Relaxed surfaces of Na2Sr3YSi5Zn4Cu (R3m)

Miller indices refer to the conventional cell with roughly a = 4.2 Å, c = 67.7 Å. A slab's termination, or an adsorbate's site, needn't be the most stable one. Unless it was free, the lattice is the bulk crystal's, which may come from another functional.

A (0001) slab (1 Cu, 2 Na, 5 Si, 3 Sr, 1 Y and 4 Zn atoms), relaxed in r2SCAN+rVV10 with the first 8 atoms held:
16
Lattice="4.2365 0 0 -2.1182 3.6689 0 0 0 36.0187" pbc="T T F"
Zn 2.118 1.223 13.859
Si 0 2.446 13.868
Sr 0 0 16.116
Si 2.118 1.223 18.369
Zn 0 2.446 18.376
Sr 0 0 20.62
Si 0 2.446 22.862
Zn 2.118 1.223 23.051
Na 0 0 7.638
Si 2.118 1.223 9.382
Zn 0 2.446 9.36
Sr 0 0 11.623
Y 0 0 24.889
Si 2.118 1.223 26.551
Cu 0 2.446 26.607
Na 0 0 28.339

A (11-20) slab (5 Cu, 10 Na, 25 Si, 15 Sr, 5 Y and 20 Zn atoms), relaxed in r2SCAN+rVV10 with the first 16 atoms held:
80
Lattice="7.3377 0 0 2.4459 22.4045 0 0 0 23.8729" pbc="T T F"
Zn 2.446 1.632 11.936
Si 4.892 1.666 11.936
Sr 7.338 3.889 11.936
Si 2.446 6.143 11.936
Zn 4.892 6.134 11.936
Sr 7.338 8.391 11.936
Si 4.892 10.644 11.936
Zn 2.446 10.651 11.936
Sr 7.338 12.896 11.936
Si 2.446 15.137 11.936
Zn 4.892 15.326 11.936
Y 7.338 17.171 11.936
Cu 2.446 18.916 11.936
Si 4.892 18.862 11.936
Na 7.338 20.594 11.936
Na 2.446 22.38 11.936
Na 6.163 21.353 6.021
Zn 3.68 17.012 7.042
Na 2.612 22.179 7.342
Si 5.062 1.451 7.454
Si 2.235 6.115 7.585
Sr 7.338 8.415 7.628
Si 5.088 10.696 7.582
Sr 7.298 12.995 7.644
Si 2.166 15.288 7.598
Si 4.948 18.998 7.645
Sr 7.355 3.806 7.65
Y 7.319 17.241 7.911
Zn 4.521 6.118 7.959
Zn 2.803 10.7 7.966
Cu 2.647 19.094 8.085
Zn 2.883 1.215 8.203
Na 7.208 21.254 8.862
Sr 3.744 13.11 9.653
Zn 5.998 1.477 9.751
Si 1.158 1.587 9.777
Sr 3.651 3.807 9.804
Zn 1.295 6.119 9.787
Si 6.16 6.113 9.759
Sr 3.664 8.412 9.834
Si 1.176 10.708 9.762
Zn 6.035 10.692 9.789
Si 6.155 15.259 9.8
Zn 8.582 15.307 9.85
Y 3.685 17.108 9.938
Cu 6.079 18.855 9.879
Si 8.549 18.919 9.88
Na 3.974 20.857 9.9
Y 3.685 17.108 13.935
Sr 3.664 8.412 14.039
Zn 8.582 15.307 14.023
Cu 6.079 18.855 13.994
Si 8.549 18.919 13.993
Na 3.974 20.857 13.973
Zn 5.998 1.477 14.122
Si 1.158 1.587 14.096
Sr 3.651 3.807 14.069
Zn 1.295 6.119 14.086
Si 6.16 6.113 14.114
Si 1.176 10.708 14.111
Zn 6.035 10.692 14.084
Si 6.155 15.259 14.073
Sr 3.744 13.11 14.22
Na 7.208 21.254 15.011
Zn 2.883 1.215 15.67
Cu 2.647 19.094 15.788
Zn 4.521 6.118 15.914
Zn 2.803 10.7 15.907
Y 7.319 17.241 15.962
Sr 7.355 3.806 16.223
Sr 7.338 8.415 16.245
Sr 7.298 12.995 16.229
Si 4.948 18.998 16.228
Si 2.235 6.115 16.288
Si 5.088 10.696 16.29
Si 2.166 15.288 16.275
Si 5.062 1.451 16.419
Na 2.612 22.179 16.531
Zn 3.68 17.012 16.831
Na 6.163 21.353 17.852

A (10-17) slab (4 Cu, 8 Na, 20 Si, 12 Sr, 4 Y and 16 Zn atoms), relaxed in r2SCAN+rVV10 with the first 24 atoms held:
64
Lattice="4.2365 0 0 -2.1182 23.9843 0 0 0 28.9182" pbc="T T F"
Cu 2.118 20.726 11.94
Si 0 2.429 12.385
Si 2.118 12.126 12.608
Sr 2.118 4.943 12.734
Sr 0 14.665 12.947
Si 0 7.484 13.072
Si 0 21.112 13.102
Si 2.118 17.195 13.289
Na 2.118 23.166 13.626
Na 2.118 1.286 14.131
Zn 2.118 7.913 14.218
Zn 0 17.809 14.364
Sr 0 10.457 14.554
Zn 0 3.27 14.682
Y 2.118 19.968 14.848
Zn 2.118 13.005 14.89
Cu 0 22.036 15.367
Si 2.118 3.738 15.812
Si 0 13.435 16.035
Sr 0 6.252 16.161
Sr 2.118 15.975 16.374
Si 2.118 8.794 16.499
Si 2.118 22.421 16.529
Si 0 18.505 16.716
Sr 0 7.849 7.833
Zn 0 0.757 8.095
Zn 2.118 10.316 8.224
Na 0 22.233 8.193
Y 2.118 17.615 8.465
Si 2.118 1.183 8.864
Cu 0 19.604 8.868
Si 0 10.925 9.115
Sr 0 3.746 9.28
Sr 2.118 13.42 9.47
Si 2.118 6.209 9.578
Si 2.118 20.176 9.631
Si 0 16.036 9.777
Na 2.118 23.385 10.67
Zn 0 6.627 10.798
Zn 2.118 16.419 11.049
Zn 2.118 1.881 11.248
Sr 2.118 9.143 11.157
Zn 0 11.741 11.449
Y 0 18.697 11.488
Na 2.118 0.418 17.17
Na 0 2.537 17.696
Zn 0 9.211 17.678
Zn 2.118 18.861 17.912
Y 0 21.113 18.006
Zn 2.118 4.562 18.116
Sr 2.118 11.999 18.092
Zn 0 14.571 18.382
Cu 2.118 22.995 18.92
Si 0 4.988 19.294
Si 2.118 15.197 19.377
Sr 2.118 7.337 19.723
Si 0 10 19.978
Si 0 23.497 19.989
Sr 0 17.462 20.057
Si 2.118 20.123 20.054
Na 2.118 2.857 20.568
Zn 2.118 10.357 20.799
Zn 0 21.15 20.826
Na 2.118 23.03 21.951

A (01-18) slab (4 Cu, 8 Na, 20 Si, 12 Sr, 4 Y and 16 Zn atoms), relaxed in r2SCAN+rVV10 with the first 24 atoms held:
64
Lattice="4.2365 0 0 0 24.4476 0 0 0 28.7257" pbc="T T F"
Si 0 22.059 12.197
Si 2.118 7.308 12.428
Si 0 16.307 12.354
Sr 0 4.753 12.646
Na 2.118 20.02 12.641
Y 2.118 14.268 12.798
Si 2.118 2.204 12.868
Si 0 11.914 13.105
Zn 0 1.706 13.985
Na 2.118 17.405 14.168
Sr 2.118 23.607 14.207
Zn 2.118 11.598 14.301
Sr 0 8.881 14.449
Zn 0 21.049 14.425
Cu 0 15.378 14.617
Zn 2.118 6.335 14.672
Si 2.118 20.59 15.559
Si 2.118 14.839 15.716
Si 0 5.84 15.79
Sr 2.118 3.285 16.009
Na 0 18.552 16.003
Si 0 0.736 16.23
Y 0 12.799 16.16
Si 2.118 10.446 16.467
Sr 0 11.79 7.926
Zn 0 23.817 7.94
Zn 2.118 9.315 8.155
Cu 0 18.089 8.233
Na 0 21.069 8.746
Si 2.118 23.472 8.763
Si 0 8.728 8.998
Sr 2.118 6.11 9.076
Si 2.118 17.81 9.072
Si 0 3.875 9.647
Y 0 15.643 9.563
Si 2.118 13.384 9.712
Zn 2.118 3.256 10.601
Sr 0 0.733 10.777
Na 0 18.947 10.904
Zn 0 12.972 10.953
Zn 2.118 22.458 10.955
Sr 2.118 10.305 11.155
Zn 0 7.673 11.258
Cu 2.118 16.868 11.263
Zn 2.118 0.345 17.393
Sr 0 22.156 17.526
Zn 0 10.007 17.583
Na 0 16.041 17.571
Zn 2.118 19.559 17.8
Sr 2.118 7.231 17.861
Cu 2.118 14.048 17.997
Zn 0 4.768 18.053
Si 2.118 4.185 19.037
Si 0 19.162 19.005
Si 0 13.478 19.064
Y 2.118 11.446 19.252
Sr 0 1.933 19.571
Na 2.118 17.189 19.682
Si 2.118 23.761 19.663
Si 0 9.199 19.879
Zn 0 23.195 20.516
Zn 2.118 8.757 20.666
Sr 2.118 20.712 20.804
Na 2.118 14.229 21.06

A (11-23) slab (5 Cu, 10 Na, 25 Si, 15 Sr, 5 Y and 20 Zn atoms), relaxed in r2SCAN+rVV10 with the first 30 atoms held:
80
Lattice="7.3377 0 0 -1.223 22.5044 0 0 0 25.776" pbc="T T F"
Sr 3.669 12.639 11.025
Si 6.115 14.87 11.236
Zn 1.223 15.059 11.254
Y 3.669 16.895 11.427
Si 1.223 18.579 11.587
Cu 6.115 18.633 11.592
Na 3.669 20.303 11.75
Na 6.115 22.081 11.918
Zn 2.446 1.226 12.074
Si 4.892 1.259 12.077
Sr 0 3.473 12.286
Si 2.446 5.717 12.498
Zn 4.892 5.708 12.497
Sr 0 7.955 12.71
Zn 2.446 10.205 12.922
Si 4.892 10.198 12.922
Sr 0 12.44 13.134
Si 2.446 14.671 13.345
Zn 4.892 14.859 13.363
Y 0 16.696 13.536
Cu 2.446 18.434 13.7
Si 4.892 18.379 13.695
Na 0 20.104 13.858
Na 2.446 21.882 14.026
Zn 6.115 1.026 14.182
Si 1.223 1.06 14.186
Sr 3.669 3.274 14.395
Zn 1.223 5.509 14.606
Si 6.115 5.518 14.607
Sr 3.669 7.756 14.819
Na 0.272 0.321 7.17
Si 5.07 1.6 7.641
Na 3.606 21.105 8.026
Sr -0.011 3.871 8.06
Si 2.236 6.118 8.172
Sr -0.01 8.369 8.412
Zn 2.986 1.071 8.453
Zn 4.523 6.081 8.535
Si 5.064 10.595 8.596
Zn 3.761 16.803 8.553
Zn 2.774 10.579 8.941
Sr -0.095 12.896 8.876
Si 2.142 15.16 9.011
Si 4.936 18.773 9.363
Y -0.092 17.014 9.513
Na 0.209 20.664 9.608
Cu 2.587 18.773 9.688
Zn 5.971 1.251 9.87
Si 1.16 1.36 9.943
Sr 3.646 3.612 10.145
Si 6.154 5.904 10.342
Zn 1.291 5.904 10.364
Sr 3.657 8.16 10.629
Si 1.159 10.423 10.758
Zn 6.038 10.406 10.785
Zn 6.03 10.05 15.067
Si 1.173 10.056 15.095
Sr 3.714 12.397 15.403
Si 6.116 14.441 15.449
Zn 1.241 14.532 15.415
Y 3.617 16.52 15.372
Si 1.137 18.226 15.828
Cu 6.05 18.235 15.808
Zn 2.756 0.825 16.099
Na -1.135 21.654 16.249
Si 5.057 0.79 16.419
Zn 4.514 5.336 16.469
Sr 0.002 3.047 16.581
Na 3.412 19.999 16.656
Si 2.215 5.326 16.796
Zn 2.796 9.855 16.883
Sr -0.017 7.579 16.999
Si 5.079 9.84 17.266
Sr -0.033 12.116 17.442
Y -0.063 16.157 17.459
Si 2.287 14.619 17.644
Zn 4.621 15.025 17.632
Cu 2.559 17.219 17.698
Si 4.887 17.532 17.886
Na -0.055 19.282 18.512

A (11-29) slab (6 Cu, 12 Na, 30 Si, 18 Sr, 6 Y and 24 Zn atoms), relaxed in r2SCAN+rVV10 with the first 41 atoms held:
96
Lattice="7.3377 0 0 -1.223 23.2883 0 0 0 28.4366" pbc="T T F"
Si 1.223 7.351 11.776
Zn 6.115 7.357 11.777
Sr 0 0.274 11.97
Si 4.892 15.834 11.98
Cu 2.446 15.887 11.995
Sr 3.669 9.516 12.39
Na 0 17.5 12.453
Si 2.446 2.442 12.585
Zn 4.892 2.433 12.583
Na 2.446 19.218 12.94
Si 6.115 11.673 13.002
Zn 1.223 11.855 13.053
Sr 0 4.604 13.199
Si 0 20.845 13.401
Zn 4.892 20.812 13.392
Y 3.669 13.629 13.557
Zn 2.446 6.779 13.815
Si 4.892 6.773 13.814
Si 1.223 15.256 14.018
Cu 6.115 15.309 14.033
Sr 2.446 22.984 14.008
Sr 0 8.938 14.428
Na 3.669 16.922 14.491
Zn 1.223 1.855 14.621
Si 6.115 1.864 14.623
Si 2.446 11.095 15.039
Na 6.115 18.64 14.978
Zn 4.892 11.277 15.091
Sr 3.669 4.026 15.236
Zn 1.223 20.234 15.43
Si 3.669 20.267 15.439
Y 0 13.051 15.594
Si 1.223 6.195 15.851
Zn 6.115 6.201 15.853
Sr 6.115 22.406 16.046
Cu 2.446 14.731 16.071
Si 4.892 14.678 16.056
Sr 3.669 8.36 16.466
Na 0 16.344 16.528
Si 2.446 1.286 16.661
Zn 4.892 1.277 16.658
Si 1.335 8.516 7.661
Zn 6.406 8.468 8.052
Sr 3.644 10.625 8.261
Na 2.691 20.849 8.41
Zn 0.172 14.55 8.762
Si 5.822 12.921 8.858
Sr -0.084 5.736 9.101
Na -0.061 18.994 9.123
Si 0.19 22.055 9.159
Zn 2.396 7.917 9.691
Y 3.604 14.659 9.671
Si 4.849 7.987 9.772
Zn 5.407 21.428 9.766
Sr 3.674 0.902 9.918
Si 1.281 16.399 9.866
Cu 6.289 16.277 10.178
Sr 0.08 10.315 10.265
Na 3.902 18.233 10.42
Si 5.993 3.103 10.494
Zn 0.983 2.954 10.747
Si 2.488 12.309 10.99
Zn 4.916 12.357 11.04
Sr 3.67 5.224 11.113
Zn 1.121 21.274 11.259
Si 3.626 21.364 11.309
Y 0.042 14.067 11.628
Si 6.097 10.416 17.035
Zn 1.242 10.546 17.031
Na 2.695 17.739 17.039
Sr -0.004 3.43 17.333
Y 3.62 12.534 17.377
Si 0.003 19.595 17.529
Zn 4.876 19.588 17.508
Zn 2.674 5.677 17.69
Si 5.002 5.553 17.953
Si 1.15 14.105 18.139
Cu 6.057 14.114 18.107
Sr 2.449 21.761 18.068
Sr -0.039 7.778 18.578
Si 6.161 0.667 18.675
Zn 1.271 0.737 18.753
Si 2.277 10.18 19.232
Na 6.223 17.365 19.191
Zn 1.579 19.001 19.249
Sr 3.745 2.919 19.348
Zn 4.612 10.577 19.262
Y -0.065 11.751 19.322
Na 3.411 15.642 19.428
Si 3.861 18.944 19.647
Cu 2.56 12.714 19.794
Si 4.89 12.997 20.02
Sr 6.135 21.282 20.206
Zn 4.595 0.191 20.405
Si 2.323 0.139 20.783
Na -0.069 14.578 20.985

A (11-29) slab (6 Cu, 12 Na, 30 Si, 18 Sr, 6 Y and 24 Zn atoms), relaxed in r2SCAN+rVV10 with the first 37 atoms held:
96
Lattice="7.3377 0 0 -1.223 23.2883 0 0 0 27.2722" pbc="T T F"
Zn 1.223 0.699 11.418
Si 6.115 0.708 11.421
Si 2.446 9.939 11.837
Na 6.115 17.484 11.776
Zn 4.892 10.121 11.889
Sr 3.669 2.87 12.034
Zn 1.223 19.078 12.228
Si 3.669 19.111 12.237
Y 0 11.895 12.392
Si 1.223 5.039 12.649
Zn 6.115 5.045 12.651
Sr 6.115 21.25 12.844
Si 4.892 13.522 12.854
Cu 2.446 13.575 12.869
Sr 3.669 7.204 13.263
Na 0 15.188 13.326
Si 2.446 0.13 13.459
Zn 4.892 0.121 13.456
Na 2.446 16.906 13.814
Si 6.115 9.361 13.875
Zn 1.223 9.543 13.927
Sr 0 2.292 14.072
Si 0 18.533 14.275
Zn 4.892 18.5 14.266
Y 3.669 11.317 14.43
Zn 2.446 4.467 14.689
Si 4.892 4.461 14.687
Si 1.223 12.944 14.891
Cu 6.115 12.997 14.906
Sr 2.446 20.672 14.882
Sr 0 6.626 15.301
Na 3.669 14.61 15.364
Zn 0 22.832 15.494
Si 4.892 22.84 15.497
Si 2.446 8.783 15.913
Na 6.115 16.328 15.851
Zn 4.892 8.965 15.965
Na -0.914 19.052 7.25
Na 3.63 16.994 7.626
Si 2.394 11.738 7.893
Si 3.871 20.138 7.94
Sr 3.476 4.03 8.015
Zn 4.712 11.892 8.062
Si 1.368 6.229 8.49
Y -0.004 12.963 8.516
Zn 1.778 19.515 8.634
Si 4.919 14.433 8.67
Zn 6.416 6.12 8.8
Cu 2.592 14.127 8.803
Sr 6.084 22.411 8.76
Sr 3.616 8.599 8.935
Na 0.173 16.435 9.215
Si 2.341 1.318 9.314
Zn 4.675 1.239 9.556
Si 6.105 10.577 9.798
Zn 1.227 10.67 9.827
Sr 0.032 3.403 9.976
Zn 4.783 19.448 10.069
Si -0.037 19.613 10.148
Si 4.847 5.618 10.525
Zn 2.394 5.643 10.6
Y 3.637 12.41 10.632
Sr 2.432 21.784 10.739
Si 1.177 14.134 10.857
Cu 6.075 14.183 10.853
Na 3.485 16.005 10.947
Sr 0.012 7.86 11.204
Sr 3.691 1.669 16.176
Y 0.019 10.769 16.236
Zn 1.176 17.854 16.346
Si 3.628 17.89 16.39
Si 1.164 3.956 16.8
Zn 6.042 3.992 16.754
Sr 6.108 20.042 16.896
Si 4.84 12.262 16.957
Cu 2.419 12.367 16.957
Sr 3.674 6.245 17.365
Si 1.254 22.231 17.507
Zn 3.699 22.232 17.584
Na -0.239 13.935 18.041
Si 6.032 8.493 18.1
Na 2.503 15.672 18.056
Zn 1.077 8.744 18.167
Zn 5.174 17.348 18.186
Y 3.612 10.01 18.306
Sr 7.165 1.243 18.355
Zn 2.745 3.538 18.522
Si 0.135 17.223 18.476
Cu 6.275 10.964 18.658
Si 5.02 3.579 18.891
Si 1.239 11.315 18.877
Sr 2.394 19.547 19.06
Zn -0.312 21.767 19.22
Sr -0.112 5.719 19.322
Si 4.764 21.562 19.596
Na 3.658 12.935 19.785

A (0 1 -1 11) slab (4 Cu, 8 Na, 20 Si, 12 Sr, 4 Y and 16 Zn atoms), relaxed in r2SCAN+rVV10 with the first 30 atoms held:
64
Lattice="4.2365 0 0 2.1182 26.133 0 0 0 29.7645" pbc="T T F"
Si 2.118 21.483 12.045
Y 4.236 23.856 12.044
Si 4.236 5.527 12.45
Na 2.118 3.448 12.628
Zn 4.236 15.748 12.881
Sr 2.118 18.302 12.988
Zn 4.236 21.016 13.191
Si 2.118 9.995 13.706
Na 2.118 0.658 13.806
Sr 4.236 12.552 13.815
Si 2.118 15.113 13.927
Cu 2.118 24.723 13.991
Zn 4.236 4.239 14.529
Sr 2.118 6.804 14.643
Zn 4.236 9.358 14.75
Si 4.236 24.047 15.011
Si 4.236 19.594 15.191
Y 2.118 21.968 15.189
Si 2.118 3.638 15.595
Na 4.236 1.56 15.774
Zn 2.118 13.86 16.027
Sr 4.236 16.414 16.134
Zn 2.118 19.127 16.337
Si 4.236 8.107 16.852
Sr 2.118 10.663 16.96
Na 2.118 24.902 16.951
Si 4.236 13.225 17.072
Cu 4.236 22.835 17.136
Zn 2.118 2.35 17.675
Sr 4.236 4.915 17.788
Cu 4.236 1.967 7.904
Si 2.118 1.653 8.825
Y 2.118 25.566 9.036
Si 4.236 23.465 9.06
Sr 4.236 20.258 9.867
Zn 2.118 17.604 9.951
Zn 2.118 22.761 9.994
Na 4.236 3.478 10.155
Sr 2.118 14.319 10.479
Si 4.236 12.002 10.691
Si 4.236 16.974 10.694
Cu 2.118 0.523 10.886
Sr 4.236 8.825 11.51
Zn 2.118 6.12 11.583
Zn 2.118 11.296 11.586
Si 2.118 26.021 11.958
Zn 2.118 7.544 17.961
Si 2.118 22.103 18.109
Y 4.236 20.106 18.22
Si 2.118 17.866 18.472
Si 4.236 1.731 18.743
Na 4.236 25.743 18.885
Zn 4.236 11.923 19.19
Zn 4.236 17.06 19.198
Sr 2.118 14.438 19.294
Si 2.118 6.202 20.098
Si 2.118 11.207 20.084
Sr 4.236 8.886 20.31
Na 4.236 23.079 20.428
Zn 4.236 0.316 20.828
Zn 4.236 5.572 20.846
Sr 2.118 2.841 20.916
Si 4.236 25.82 21.811
Na 2.118 25.147 23.571

A (11-26) slab (5 Cu, 10 Na, 25 Si, 15 Sr, 5 Y and 20 Zn atoms), relaxed in r2SCAN+rVV10 with the first 31 atoms held:
80
Lattice="7.3377 0 0 2.4459 22.8016 0 0 0 25.7089" pbc="T T F"
Zn 1.223 5.634 10.926
Si 6.115 5.643 10.927
Si 4.892 18.533 11.209
Cu 2.446 18.587 11.219
Sr 3.669 7.851 11.345
Na 7.338 20.235 11.531
Si 1.223 10.066 11.764
Zn 6.115 10.072 11.765
Na 2.446 21.99 11.863
Zn 2.446 0.816 12.17
Si 4.892 0.849 12.177
Sr 3.669 12.278 12.182
Sr 7.338 3.034 12.59
Si 6.115 14.48 12.598
Zn 8.561 14.666 12.634
Si 2.446 5.249 13.009
Zn 4.892 5.24 13.007
Y 3.669 16.478 12.976
Si 8.561 18.14 13.29
Cu 6.115 18.194 13.301
Sr 7.338 7.458 13.426
Na 3.669 19.842 13.612
Zn 2.446 9.678 13.846
Si 4.892 9.672 13.845
Na 6.115 21.597 13.944
Zn 6.115 0.423 14.252
Si 1.223 0.456 14.258
Sr 7.338 11.884 14.263
Sr 3.669 2.641 14.671
Si 2.446 14.086 14.68
Zn 4.892 14.272 14.715
Na 0.326 0.368 7.197
Si 5.087 1.489 7.775
Na 7.378 21.193 7.947
Sr 3.918 13.133 8.087
Sr 7.287 3.81 8.441
Si 6.039 15.398 8.475
Zn 3.017 0.913 8.58
Zn 8.361 16.049 8.564
Si 2.214 6.035 8.76
Y 3.772 17.173 8.983
Si 8.651 18.599 9.002
Zn 4.508 5.956 9.101
Sr 7.341 8.301 9.195
Cu 6.352 18.684 9.338
Na 3.911 20.74 9.436
Si 5.026 10.56 9.596
Zn 2.683 10.472 9.86
Zn 5.966 1.007 9.979
Sr 7.372 12.769 10
Si 1.166 1.131 10.059
Si 2.464 14.858 10.437
Sr 3.619 3.356 10.471
Zn 4.928 14.909 10.569
Y 7.316 16.783 11.1
Y 7.307 16.138 14.805
Zn 1.28 4.832 15.119
Si 6.164 4.828 15.134
Sr 3.657 7.06 15.447
Cu 2.381 17.82 15.389
Si 4.803 17.808 15.408
Si 1.161 9.304 15.89
Zn 6.045 9.282 15.993
Zn 2.758 0.05 16.141
Na 2.544 21.159 16.129
Na 7.084 19.51 16.385
Si 7.507 22.766 16.447
Sr 3.8 11.632 16.527
Sr 7.334 2.217 16.839
Zn 4.53 4.544 16.938
Si 5.992 14.147 16.907
Zn 8.338 14.394 16.855
Y 3.606 15.626 16.886
Cu 6.219 16.703 17.171
Si 2.233 4.416 17.271
Si 8.543 16.921 17.399
Zn 2.746 8.958 17.636
Sr 7.386 6.746 17.684
Si 4.997 8.744 18.065
Na 3.587 18.631 18.21

A (1 1 -2 12) slab (6 Cu, 12 Na, 30 Si, 18 Sr, 6 Y and 24 Zn atoms), relaxed in r2SCAN+rVV10 with the first 40 atoms held:
96
Lattice="7.3377 0 0 2.4459 23.9531 0 0 0 28.8607" pbc="T T F"
Zn 1.223 0.493 12.048
Si 6.115 0.501 12.052
Zn 4.892 19.485 12.437
Si 7.338 19.517 12.449
Sr 7.338 7.566 12.459
Cu 6.115 13.947 12.607
Si 8.561 13.896 12.588
Sr 3.669 2.603 12.847
Na 3.669 15.516 13.201
Sr 2.446 21.597 13.236
Si 2.446 9.663 13.252
Zn 4.892 9.84 13.319
Si 1.223 4.711 13.644
Zn 6.115 4.717 13.646
Na 6.115 17.186 13.832
Y 7.338 11.565 13.971
Si 4.892 23.705 14.033
Zn 7.338 23.697 14.03
Sr 3.669 6.817 14.44
Zn 8.561 18.736 14.418
Si 3.669 18.768 14.43
Si 4.892 13.147 14.569
Cu 2.446 13.198 14.589
Sr 7.338 1.854 14.828
Si 6.115 8.913 15.233
Na 7.338 14.767 15.182
Sr 6.115 20.847 15.217
Zn 1.223 9.09 15.3
Zn 2.446 3.968 15.627
Si 4.892 3.962 15.625
Na 2.446 16.437 15.814
Y 3.669 10.816 15.952
Zn 3.669 22.947 16.011
Si 8.561 22.956 16.014
Sr 7.338 6.068 16.421
Zn 4.892 17.987 16.4
Si 7.338 18.018 16.412
Cu 6.115 12.449 16.57
Si 8.561 12.398 16.551
Sr 3.669 1.105 16.809
Si 4.99 6.975 7.687
Zn 2.72 6.897 8.047
Sr 7.302 9.024 8.444
Sr 3.553 4.074 8.852
Si 2.155 11.264 9.234
Zn 3.87 12.87 9.274
Na 6.407 19.16 9.471
Zn 6.046 6.195 9.656
Si 1.16 6.273 9.716
Si 2.354 1.405 10.026
Na 3.638 17.24 9.987
Y 7.272 12.923 10.185
Si 3.88 20.201 10.34
Zn 4.625 1.175 10.361
Sr 3.747 8.544 10.409
Si 4.952 14.624 10.538
Sr 7.337 3.344 10.811
Cu 2.618 14.468 10.824
Zn 9.102 19.582 10.91
Sr 6.015 22.345 11.167
Si 6.157 10.471 11.306
Na 7.606 16.42 11.264
Zn 1.246 10.511 11.355
Zn 2.449 5.512 11.641
Si 4.877 5.453 11.682
Y 3.71 12.163 12.091
Sr 2.428 20.031 17.123
Si 2.426 8.072 17.167
Zn 4.91 8.199 17.172
Na 3.638 14.028 17.213
Zn 6.335 3.28 17.422
Si 1.329 3.136 17.667
Y 7.289 10.146 17.683
Na 6.291 15.405 17.798
Si 4.981 22.204 18.001
Zn 7.429 22.215 18.062
Zn 8.5 17.186 18.401
Sr 3.631 5.303 18.47
Cu 2.385 11.662 18.549
Si 3.645 17.222 18.464
Si 4.817 11.645 18.571
Sr 0.116 0.385 18.811
Sr 6.159 19.406 19.199
Si 5.943 7.647 19.338
Zn 0.939 8.039 19.404
Y 3.601 9.2 19.557
Zn 3.458 21.483 19.639
Na 7.072 13.055 19.944
Na 2.508 14.842 19.949
Cu 6.229 10.113 20.108
Zn 5.179 16.517 20.131
Si 8.537 21.316 20.06
Si 1.22 10.393 20.363
Si 7.445 16.378 20.505
Sr 2.248 18.557 21.091
Na 3.623 11.879 21.424

A (01-15) slab (3 Cu, 6 Na, 15 Si, 9 Sr, 3 Y and 12 Zn atoms), relaxed in r2SCAN+rVV10 with the first 18 atoms held:
48
Lattice="4.2365 0 0 2.1182 23.224 0 0 0 26.0088" pbc="T T F"
Zn 4.236 1.41 11.23
Zn 2.118 6.089 11.239
Y 4.236 12.701 11.776
Sr 4.236 22.146 11.819
Si 4.236 5.761 12.418
Si 2.118 10.417 12.421
Zn 2.118 19.646 12.404
Na 4.236 16.003 12.678
Sr 2.118 3.265 13.004
Cu 2.118 14.063 13.416
Si 4.236 0.774 13.592
Si 4.236 19.357 13.593
Zn 4.236 10.277 13.65
Sr 2.118 7.611 14.19
Na 2.118 17.404 14.328
Si 4.236 13.688 14.581
Zn 2.118 0.444 14.769
Zn 4.236 5.123 14.779
Zn 4.236 6.946 7.981
Sr 2.118 23.103 8.406
Y 2.118 13.55 8.549
Na 2.118 17.108 8.62
Si 2.118 6.63 8.835
Si 4.236 11.685 8.988
Zn 4.236 20.611 8.963
Sr 4.236 4.116 9.436
Si 2.118 20.214 9.932
Si 2.118 1.677 9.982
Cu 4.236 15.034 9.975
Zn 2.118 11.131 10.115
Sr 4.236 8.653 10.621
Na 4.236 18.18 10.767
Si 2.118 14.819 11.082
Y 2.118 11.783 15.005
Sr 2.118 21.078 15.362
Si 4.236 9.406 15.928
Zn 4.236 18.586 16.006
Si 2.118 4.854 16.059
Sr 4.236 2.426 16.622
Cu 4.236 12.794 16.914
Na 2.118 15.177 16.942
Zn 2.118 9.869 17.137
Si 2.118 18.372 17.15
Si 4.236 23.111 17.198
Sr 4.236 6.758 17.513
Si 2.118 12.22 17.803
Zn 2.118 22.687 18.02
Na 4.236 20.025 18.575
